Relaxed structures from a DFT study of P on Mo's site at the 1/2⟨111⟩ 71° mixed dislocation in Mo (Im-3m)

They can include metastable forms and reference structures, such as a clean host or a free molecule. Learned potentials proposed many of the starting structures, and made any amorphous part.

The defect in the dipole's cell (Mo608P), relaxed in PBEsol with the first 420 atoms held:
609
Lattice="37.2058 0 -0.4518 1.2365 31.0146 0.4354 0 0 8.1315" pbc="T T T"
Mo 36.503 13.11 -0.17
Mo 28.993 4.07 -0.117
Mo 36.82 4.25 -0.085
Mo 21.181 4.267 -0.144
Mo 25.13 6.333 -0.12
Mo 32.86 6.316 -0.112
Mo 17.371 6.608 -0.111
Mo 28.992 8.49 -0.117
Mo 36.648 8.634 -0.127
Mo 21.357 8.67 -0.1
Mo 32.789 10.741 -0.128
Mo 25.204 10.775 -0.101
Mo 28.992 12.929 -0.115
Mo 21.506 13.174 -0.055
Mo 13.905 9.036 0.001
Mo 17.725 11.089 -0.047
Mo 14.124 13.567 0.037
Mo 17.855 15.637 0.018
Mo 10.41 11.468 0.111
Mo 10.399 15.875 0.106
Mo 6.924 9.01 0.228
Mo 6.688 13.537 0.182
Mo 2.95 15.581 0.2
Mo 3.434 6.584 0.337
Mo 3.089 11.046 0.273
Mo 3.693 2.279 0.429
Mo 7.634 4.643 0.438
Mo 38.205 30.953 0.424
Mo 7.77 0.3 0.521
Mo 15.705 0.194 0.643
Mo 11.747 2.535 0.604
Mo 19.779 2.158 0.719
Mo 15.888 4.507 0.737
Mo 11.963 6.821 0.708
Mo 35.222 15.301 0.719
Mo 35.569 2.031 0.842
Mo 31.592 4.093 0.797
Mo 23.794 4.17 0.767
Mo 27.705 6.286 0.785
Mo 35.445 6.386 0.794
Mo 19.969 6.503 0.786
Mo 31.546 8.502 0.784
Mo 23.896 8.584 0.795
Mo 16.336 8.886 0.841
Mo 27.727 10.72 0.792
Mo 35.31 10.815 0.764
Mo 20.198 10.967 0.831
Mo 31.505 12.939 0.774
Mo 23.987 13.062 0.827
Mo 16.582 13.432 0.902
Mo 20.321 15.509 0.894
Mo 5.072 28.987 0.946
Mo 9.275 9.206 1.041
Mo 12.848 11.391 0.952
Mo 9.16 13.642 1.036
Mo 12.898 15.846 0.98
Mo 16.654 17.957 0.961
Mo 9.136 18.08 1.014
Mo 5.331 20.204 1.024
Mo 12.914 20.298 0.997
Mo 16.745 22.435 0.993
Mo 9.094 22.517 1.004
Mo 5.196 24.632 0.994
Mo 12.935 24.733 1.003
Mo 16.847 26.849 1.021
Mo 9.049 26.926 0.991
Mo 12.955 29.146 1.013
Mo 5.542 11.198 1.137
Mo 5.418 15.718 1.07
Mo 1.664 17.777 1.082
Mo 6.079 6.699 1.244
Mo 1.978 8.735 1.219
Mo 1.771 13.242 1.159
Mo 2.253 4.361 1.279
Mo 2.436 0.066 1.365
Mo 6.379 2.417 1.367
Mo 10.411 0.344 1.469
Mo 10.405 4.759 1.465
Mo 18.37 0.067 1.57
Mo 14.434 2.425 1.569
Mo 37.691 15.438 1.589
Mo 26.396 4.1 1.68
Mo 34.199 4.157 1.712
Mo 18.549 4.379 1.656
Mo 30.28 6.28 1.691
Mo 22.553 6.41 1.687
Mo 14.726 6.717 1.691
Mo 26.442 8.519 1.693
Mo 34.1 8.553 1.686
Mo 18.83 8.77 1.719
Mo 30.258 10.707 1.687
Mo 22.694 10.862 1.719
Mo 26.483 12.975 1.71
Mo 34.012 13.005 1.66
Mo 15.277 11.234 1.798
Mo 19.039 13.299 1.776
Mo 19.135 17.845 1.843
Mo 11.562 9.219 1.891
Mo 11.65 13.653 1.893
Mo 7.902 15.827 1.942
Mo 15.384 15.757 1.855
Mo 11.649 18.09 1.903
Mo 15.437 20.244 1.889
Mo 7.852 20.278 1.916
Mo 3.993 22.384 1.915
Mo 11.648 22.529 1.905
Mo 7.78 24.703 1.9
Mo 15.511 24.686 1.909
Mo 3.821 26.769 1.873
Mo 11.648 26.949 1.905
Mo 7.714 29.086 1.871
Mo 15.577 29.082 1.937
Mo 7.973 11.368 1.982
Mo 4.231 13.387 2.03
Mo 4.138 17.908 1.959
Mo 0.83 6.478 2.149
Mo 4.482 8.855 2.097
Mo 0.609 10.919 2.105
Mo 1.02 2.149 2.216
Mo 4.919 4.491 2.198
Mo 8.834 6.815 2.218
Mo 5.109 0.192 2.293
Mo 9.07 2.532 2.331
Mo 13.05 0.301 2.416
Mo 17.114 2.289 2.507
Mo 13.177 4.653 2.495
Mo 36.503 13.11 2.54
Mo 28.993 4.07 2.593
Mo 36.82 4.25 2.625
Mo 21.181 4.267 2.567
Mo 25.13 6.333 2.59
Mo 32.86 6.316 2.599
Mo 17.371 6.608 2.6
Mo 28.992 8.49 2.594
Mo 36.648 8.634 2.584
Mo 21.357 8.67 2.61
Mo 32.789 10.741 2.583
Mo 25.204 10.775 2.61
Mo 28.992 12.929 2.596
Mo 13.905 9.036 2.712
Mo 17.725 11.089 2.663
Mo 21.506 13.174 2.656
Mo 14.124 13.567 2.748
Mo 17.855 15.637 2.729
Mo 2.414 28.87 2.735
Mo 10.41 11.467 2.822
Mo 10.399 15.875 2.816
Mo 6.629 18.014 2.839
Mo 14.158 18.044 2.789
Mo 2.826 20.1 2.846
Mo 17.947 20.157 2.78
Mo 10.383 20.311 2.812
Mo 6.541 22.465 2.813
Mo 14.199 22.5 2.805
Mo 2.604 24.541 2.802
Mo 10.36 24.739 2.807
Mo 6.441 26.862 2.786
Mo 14.244 26.919 2.819
Mo 10.339 29.147 2.796
Mo 6.924 9.01 2.939
Mo 6.688 13.537 2.893
Mo 2.95 15.581 2.911
Mo 18.212 28.98 2.86
Mo 3.434 6.584 3.047
Mo 3.089 11.046 2.983
Mo 3.693 2.279 3.139
Mo 7.634 4.643 3.148
Mo 38.205 30.953 3.135
Mo 7.77 0.3 3.232
Mo 11.747 2.535 3.315
Mo 15.705 0.194 3.353
Mo 19.779 2.158 3.43
Mo 15.888 4.507 3.448
Mo 11.963 6.821 3.419
Mo 35.222 15.301 3.429
Mo 31.592 4.093 3.508
Mo 23.794 4.17 3.477
Mo 27.705 6.286 3.495
Mo 35.445 6.386 3.505
Mo 19.969 6.503 3.497
Mo 31.546 8.502 3.495
Mo 23.896 8.584 3.505
Mo 27.727 10.72 3.502
Mo 35.31 10.815 3.475
Mo 20.198 10.967 3.542
Mo 31.505 12.939 3.485
Mo 23.987 13.062 3.537
Mo 35.569 2.031 3.553
Mo 16.336 8.886 3.552
Mo 16.582 13.432 3.612
Mo 20.321 15.509 3.605
Mo 12.848 11.391 3.662
Mo 9.16 13.642 3.746
Mo 12.898 15.846 3.691
Mo 16.654 17.957 3.672
Mo 9.136 18.08 3.725
Mo 5.331 20.204 3.735
Mo 12.914 20.298 3.707
Mo 16.745 22.435 3.704
Mo 9.094 22.517 3.714
Mo 5.196 24.632 3.704
Mo 12.935 24.733 3.714
Mo 16.847 26.849 3.732
Mo 9.049 26.926 3.701
Mo 5.072 28.987 3.657
Mo 12.955 29.146 3.724
Mo 9.274 9.205 3.752
Mo 5.542 11.198 3.848
Mo 5.418 15.718 3.78
Mo 1.664 17.777 3.792
Mo 1.978 8.735 3.929
Mo 1.771 13.242 3.869
Mo 2.253 4.361 3.99
Mo 6.079 6.699 3.954
Mo 2.436 0.066 4.075
Mo 6.379 2.417 4.078
Mo 10.411 0.344 4.179
Mo 10.405 4.759 4.176
Mo 18.37 0.067 4.28
Mo 14.434 2.425 4.279
Mo 37.691 15.438 4.299
Mo 26.396 4.1 4.39
Mo 34.199 4.157 4.423
Mo 18.549 4.379 4.367
Mo 30.28 6.28 4.402
Mo 22.553 6.41 4.398
Mo 14.726 6.717 4.402
Mo 26.442 8.519 4.404
Mo 34.1 8.553 4.396
Mo 18.83 8.77 4.429
Mo 30.258 10.707 4.397
Mo 22.694 10.862 4.429
Mo 26.483 12.975 4.42
Mo 34.012 13.005 4.37
Mo 15.277 11.234 4.509
Mo 19.039 13.299 4.487
Mo 11.562 9.219 4.602
Mo 11.65 13.653 4.603
Mo 15.384 15.757 4.565
Mo 19.135 17.845 4.553
Mo 11.649 18.09 4.613
Mo 15.437 20.244 4.6
Mo 7.852 20.278 4.627
Mo 3.993 22.384 4.626
Mo 11.648 22.529 4.616
Mo 7.78 24.703 4.61
Mo 15.511 24.686 4.619
Mo 3.821 26.769 4.584
Mo 11.648 26.949 4.616
Mo 7.714 29.086 4.581
Mo 15.577 29.082 4.647
Mo 7.973 11.368 4.693
Mo 4.231 13.387 4.741
Mo 7.902 15.827 4.653
Mo 4.138 17.908 4.669
Mo 4.482 8.855 4.808
Mo 0.609 10.919 4.816
Mo 1.02 2.149 4.926
Mo 4.919 4.491 4.909
Mo 0.83 6.478 4.86
Mo 8.834 6.815 4.928
Mo 5.109 0.192 5.004
Mo 9.07 2.532 5.041
Mo 13.05 0.301 5.126
Mo 17.114 2.289 5.218
Mo 13.177 4.653 5.205
Mo 28.993 4.07 5.304
Mo 36.82 4.25 5.336
Mo 21.181 4.267 5.277
Mo 25.13 6.333 5.301
Mo 32.86 6.316 5.309
Mo 17.371 6.608 5.31
Mo 28.992 8.49 5.304
Mo 36.648 8.634 5.294
Mo 21.357 8.67 5.321
Mo 32.788 10.741 5.293
Mo 25.204 10.775 5.32
Mo 28.992 12.929 5.307
Mo 36.503 13.11 5.251
Mo 13.905 9.036 5.422
Mo 17.725 11.089 5.374
Mo 21.506 13.174 5.366
Mo 17.855 15.637 5.439
Mo 2.414 28.87 5.445
Mo 10.41 11.467 5.532
Mo 14.124 13.567 5.459
Mo 10.399 15.875 5.527
Mo 14.158 18.044 5.5
Mo 17.947 20.157 5.49
Mo 10.383 20.311 5.522
Mo 6.541 22.465 5.524
Mo 14.199 22.5 5.516
Mo 2.604 24.541 5.512
Mo 10.36 24.739 5.518
Mo 6.441 26.862 5.497
Mo 14.244 26.919 5.529
Mo 10.339 29.147 5.507
Mo 6.924 9.01 5.649
Mo 6.688 13.537 5.603
Mo 2.95 15.581 5.621
Mo 6.629 18.014 5.55
Mo 2.826 20.1 5.556
Mo 18.212 28.98 5.57
Mo 3.089 11.046 5.694
Mo 3.693 2.279 5.85
Mo 3.434 6.584 5.758
Mo 38.205 30.953 5.845
Mo 7.77 0.3 5.942
Mo 7.634 4.642 5.859
Mo 11.747 2.535 6.025
Mo 15.705 0.194 6.064
Mo 19.779 2.158 6.14
Mo 11.963 6.821 6.129
Mo 35.222 15.301 6.14
Mo 31.592 4.093 6.218
Mo 23.794 4.17 6.188
Mo 15.888 4.507 6.158
Mo 27.705 6.286 6.206
Mo 35.445 6.386 6.215
Mo 19.969 6.503 6.207
Mo 31.546 8.502 6.205
Mo 23.896 8.584 6.216
Mo 27.727 10.72 6.213
Mo 35.31 10.815 6.185
Mo 31.505 12.939 6.195
Mo 23.987 13.062 6.248
Mo 35.569 2.031 6.263
Mo 16.336 8.886 6.262
Mo 20.198 10.967 6.252
Mo 16.582 13.432 6.323
Mo 20.321 15.509 6.315
Mo 12.848 11.39 6.373
Mo 12.898 15.846 6.401
Mo 16.654 17.957 6.382
Mo 9.136 18.08 6.435
Mo 5.331 20.204 6.445
Mo 12.914 20.298 6.418
Mo 16.745 22.435 6.415
Mo 9.094 22.517 6.425
Mo 5.196 24.632 6.415
Mo 12.935 24.733 6.424
Mo 16.847 26.849 6.442
Mo 9.049 26.926 6.412
Mo 5.072 28.987 6.367
Mo 12.955 29.146 6.434
Mo 9.274 9.206 6.463
Mo 9.16 13.642 6.457
Mo 5.418 15.718 6.491
Mo 1.664 17.777 6.503
Mo 1.978 8.735 6.64
Mo 5.542 11.198 6.558
Mo 1.771 13.242 6.58
Mo 2.253 4.361 6.7
Mo 6.079 6.699 6.665
Mo 2.436 0.066 6.786
Mo 6.379 2.417 6.789
Mo 10.411 0.344 6.89
Mo 10.405 4.758 6.887
Mo 18.37 0.067 6.991
Mo 14.434 2.425 6.99
Mo 37.691 15.438 7.009
Mo 26.396 4.1 7.101
Mo 34.199 4.157 7.134
Mo 18.549 4.379 7.078
Mo 30.28 6.28 7.113
Mo 22.553 6.41 7.109
Mo 14.726 6.717 7.113
Mo 26.442 8.519 7.115
Mo 34.1 8.553 7.107
Mo 18.83 8.77 7.14
Mo 30.258 10.707 7.108
Mo 22.694 10.862 7.14
Mo 26.483 12.975 7.131
Mo 34.012 13.005 7.081
Mo 15.277 11.234 7.22
Mo 19.039 13.299 7.198
Mo 11.562 9.219 7.313
Mo 11.65 13.653 7.314
Mo 15.384 15.757 7.276
Mo 19.135 17.845 7.264
Mo 11.649 18.09 7.324
Mo 15.437 20.244 7.311
Mo 7.852 20.278 7.338
Mo 3.993 22.384 7.337
Mo 11.648 22.529 7.327
Mo 7.78 24.703 7.321
Mo 15.511 24.686 7.33
Mo 3.821 26.769 7.295
Mo 11.648 26.949 7.327
Mo 7.714 29.086 7.292
Mo 7.973 11.368 7.404
Mo 7.902 15.827 7.364
Mo 4.138 17.908 7.38
Mo 15.577 29.082 7.358
Mo 4.482 8.855 7.519
Mo 0.609 10.919 7.527
Mo 4.231 13.387 7.452
Mo 1.02 2.149 7.637
Mo 4.919 4.491 7.62
Mo 0.83 6.478 7.571
Mo 8.834 6.815 7.639
Mo 5.109 0.192 7.715
Mo 13.05 0.301 7.837
Mo 9.07 2.532 7.752
Mo 17.114 2.289 7.929
Mo 13.177 4.653 7.916
Mo 14.158 18.044 8.211
Mo 17.947 20.157 8.201
Mo 10.383 20.311 8.233
Mo 6.541 22.465 8.235
Mo 14.199 22.5 8.227
Mo 2.604 24.541 8.223
Mo 10.36 24.739 8.229
Mo 6.441 26.862 8.208
Mo 14.244 26.919 8.24
Mo 2.414 28.87 8.156
Mo 10.339 29.147 8.218
Mo 6.629 18.014 8.261
Mo 2.826 20.1 8.267
Mo 18.212 28.98 8.281
Mo 32.735 15.199 -0.158
Mo 25.066 1.931 -0.143
Mo 32.926 1.934 -0.078
Mo 25.261 15.262 -0.069
Mo 21.601 17.714 0.008
Mo 21.798 22.244 0.064
Mo 25.919 24.271 0.113
Mo 22.095 26.636 0.135
Mo 26.225 28.566 0.244
Mo 22.277 30.947 0.223
Mo 30.234 30.664 0.334
Mo 30.248 26.207 0.366
Mo 34.266 28.605 0.431
Mo 34.589 24.319 0.546
Mo 35.094 19.823 0.646
Mo 31.473 17.396 0.743
Mo 31.368 21.799 0.713
Mo 27.685 1.867 0.781
Mo 27.746 15.178 0.803
Mo 27.796 19.658 0.816
Mo 24.06 17.578 0.881
Mo 24.274 22.113 0.929
Mo 20.437 20.049 0.953
Mo 1.459 22.282 1.021
Mo 20.672 24.517 1.002
Mo 1.186 26.658 0.962
P 28.421 24.19 1.092
Mo 24.759 26.498 1.063
Mo 20.866 28.859 1.072
Mo 28.908 28.457 1.209
Mo 24.945 30.813 1.156
Mo 32.869 30.716 1.273
Mo 33.031 26.385 1.368
Mo 36.952 28.744 1.363
Mo 37.551 19.972 1.514
Mo 33.716 22.011 1.545
Mo 37.213 24.435 1.453
Mo 22.431 2.035 1.643
Mo 33.946 17.488 1.602
Mo 30.3 1.871 1.707
Mo 30.241 15.153 1.679
Mo 26.521 17.459 1.742
Mo 30.212 19.593 1.661
Mo 22.786 15.377 1.767
Mo 22.905 19.917 1.829
Mo 26.676 21.943 1.761
Mo 19.28 22.35 1.888
Mo 23.262 24.402 1.899
Mo 19.462 26.753 1.933
Mo 27.485 26.31 2.043
Mo 23.537 28.721 2.002
Mo 27.598 30.702 2.096
Mo 31.584 28.484 2.188
Mo 35.533 30.829 2.21
Mo 31.893 24.196 2.307
Mo 35.735 26.533 2.306
Mo 36.159 22.163 2.398
Mo 36.407 17.632 2.468
Mo 32.66 19.658 2.507
Mo 29.056 21.956 2.533
Mo 25.067 1.931 2.567
Mo 32.926 1.934 2.631
Mo 32.735 15.2 2.552
Mo 25.261 15.262 2.641
Mo 28.991 17.385 2.596
Mo 21.601 17.715 2.719
Mo 25.356 19.778 2.683
Mo 21.8 22.244 2.776
Mo 25.883 24.274 2.833
Mo 18.088 24.61 2.812
Mo 22.098 26.637 2.847
Mo 22.277 30.948 2.933
Mo 26.216 28.586 2.955
Mo 30.232 30.667 3.045
Mo 30.307 26.281 3.082
Mo 34.269 28.609 3.142
Mo 34.569 24.323 3.256
Mo 35.092 19.823 3.356
Mo 31.346 21.833 3.433
Mo 27.686 1.868 3.492
Mo 27.745 15.179 3.513
Mo 31.474 17.395 3.454
Mo 27.797 19.656 3.528
Mo 24.059 17.577 3.591
Mo 20.437 20.048 3.665
Mo 24.28 22.115 3.651
Mo 1.457 22.282 3.731
Mo 20.671 24.517 3.713
Mo 1.186 26.659 3.673
Mo 28.717 24.244 3.787
Mo 24.769 26.495 3.772
Mo 20.867 28.859 3.783
Mo 28.898 28.465 3.915
Mo 24.943 30.816 3.867
Mo 32.871 30.719 3.987
Mo 33.04 26.387 4.083
Mo 36.951 28.742 4.075
Mo 37.55 19.971 4.225
Mo 37.214 24.435 4.163
Mo 33.947 17.488 4.312
Mo 33.709 22.014 4.256
Mo 30.299 1.872 4.417
Mo 22.433 2.033 4.354
Mo 30.24 15.154 4.389
Mo 30.213 19.601 4.36
Mo 22.786 15.379 4.477
Mo 26.52 17.46 4.451
Mo 22.912 19.921 4.538
Mo 26.71 21.962 4.459
Mo 19.28 22.349 4.598
Mo 23.271 24.403 4.607
Mo 19.462 26.753 4.643
Mo 27.477 26.347 4.748
Mo 23.54 28.72 4.712
Mo 27.597 30.705 4.809
Mo 31.579 28.479 4.901
Mo 35.535 30.83 4.92
Mo 31.854 24.199 5.006
Mo 35.729 26.531 5.016
Mo 36.159 22.164 5.106
Mo 36.407 17.632 5.178
Mo 32.656 19.664 5.217
Mo 25.067 1.931 5.279
Mo 32.924 1.932 5.343
Mo 32.736 15.198 5.263
Mo 28.994 17.383 5.306
Mo 29.051 21.846 5.29
Mo 25.26 15.259 5.352
Mo 21.6 17.715 5.43
Mo 25.359 19.771 5.394
Mo 21.798 22.247 5.487
Mo 25.929 24.283 5.536
Mo 18.088 24.61 5.523
Mo 22.102 26.635 5.557
Mo 22.276 30.948 5.644
Mo 26.225 28.565 5.667
Mo 30.269 26.245 5.785
Mo 30.234 30.662 5.757
Mo 34.263 28.608 5.857
Mo 34.581 24.319 5.969
Mo 35.093 19.822 6.065
Mo 27.686 1.868 6.204
Mo 27.745 15.179 6.223
Mo 31.474 17.394 6.163
Mo 27.797 19.648 6.244
Mo 31.347 21.834 6.153
Mo 24.059 17.576 6.3
Mo 20.438 20.048 6.374
Mo 24.282 22.119 6.352
Mo 1.458 22.281 6.442
Mo 20.669 24.517 6.423
Mo 1.186 26.659 6.384
Mo 24.761 26.488 6.489
Mo 20.866 28.858 6.493
Mo 28.698 24.217 6.589
Mo 28.904 28.472 6.63
Mo 24.946 30.811 6.577
Mo 32.875 30.723 6.696
Mo 33.021 26.375 6.792
Mo 36.952 28.743 6.784
Mo 37.55 19.972 6.935
Mo 37.214 24.435 6.873
Mo 33.946 17.487 7.022
Mo 33.719 22.009 6.961
Mo 30.3 1.87 7.128
Mo 22.432 2.034 7.064
Mo 30.241 15.153 7.1
Mo 30.213 19.589 7.082
Mo 22.786 15.377 7.188
Mo 26.521 17.456 7.162
Mo 22.907 19.917 7.247
Mo 26.689 21.929 7.157
Mo 19.28 22.35 7.309
Mo 23.27 24.404 7.319
Mo 19.462 26.753 7.354
Mo 23.538 28.72 7.422
Mo 27.494 26.348 7.459
Mo 27.597 30.703 7.52
Mo 31.569 28.467 7.617
Mo 35.534 30.83 7.631
Mo 31.894 24.178 7.733
Mo 35.733 26.533 7.725
Mo 36.162 22.161 7.818
Mo 36.407 17.633 7.888
Mo 32.659 19.661 7.927
Mo 28.992 17.382 8.018
Mo 29.026 21.938 8.035
Mo 25.349 19.76 8.107
Mo 18.088 24.61 8.233
